Relaxed crystal structures

Na2LiAs (P63/mmc), relaxed in r2SCAN+rVV10:
{"group": "P6_3/mmc", "cell": {"a": 4.652, "c": 9.071}, "sites": [["Na", "4f", "1/3", "2/3", 0.5858], ["Li", "2b", 0, 0, 0.25], ["As", "2c", "1/3", "2/3", 0.25]]}

Na2PtAs (Cmcm), relaxed in r2SCAN+rVV10:
{"group": "Cmcm", "cell": {"a": 8.773, "b": 6.85, "c": 5.507}, "sites": [["Na", "8g", 0.18, 0.3396, 0.25], ["Pt", "4a", 0, 0, 0], ["As", "4c", 0, 0.7097, 0.25]]}

Na2CaAs (P4/nmm), relaxed in r2SCAN+rVV10:
{"group": "P4/nmm", "origin": 2, "cell": {"a": 4.355, "c": 11.313}, "sites": [["Na", "4f", 0.75, 0.25, 0.1515], ["Ca", "2c", 0.25, 0.25, 0.599], ["As", "2c", 0.25, 0.25, 0.3372]]}

Na2CaAs (F-43m), relaxed in r2SCAN+rVV10:
{"group": "F-43m", "cell": {"a": 7.287}, "sites": [["As", "4a", 0, 0, 0], ["Na", "4b", 0.5, 0.5, 0.5], ["Na", "4c", 0.25, 0.25, 0.25], ["Ca", "4d", 0.75, 0.75, 0.75]]}

Na2LiAs (P63/mmc), relaxed in r2SCANh:
{"group": "P6_3/mmc", "cell": {"a": 4.662, "c": 9.095}, "sites": [["Na", "4f", "1/3", "2/3", 0.5862], ["Li", "2b", 0, 0, 0.25], ["As", "2c", "1/3", "2/3", 0.25]]}

Na2LiSb (P63/mmc), relaxed in r2SCANh:
{"group": "P6_3/mmc", "cell": {"a": 4.97, "c": 9.583}, "sites": [["Na", "4f", "1/3", "2/3", 0.5865], ["Li", "2b", 0, 0, 0.25], ["Sb", "2c", "1/3", "2/3", 0.25]]}

Na2LiAs (F-43m), relaxed in r2SCAN+rVV10:
{"group": "F-43m", "cell": {"a": 6.736}, "sites": [["As", "4a", 0, 0, 0], ["Na", "4b", 0.5, 0.5, 0.5], ["Na", "4c", 0.25, 0.25, 0.25], ["Li", "4d", 0.75, 0.75, 0.75]]}

Na2LiAs (Cmcm), relaxed in r2SCAN+rVV10:
{"group": "Cmcm", "cell": {"a": 8.722, "b": 7.608, "c": 5.369}, "sites": [["Na", "8g", 0.1699, 0.3666, 0.25], ["Li", "4a", 0, 0, 0], ["As", "4c", 0, 0.7328, 0.25]]}
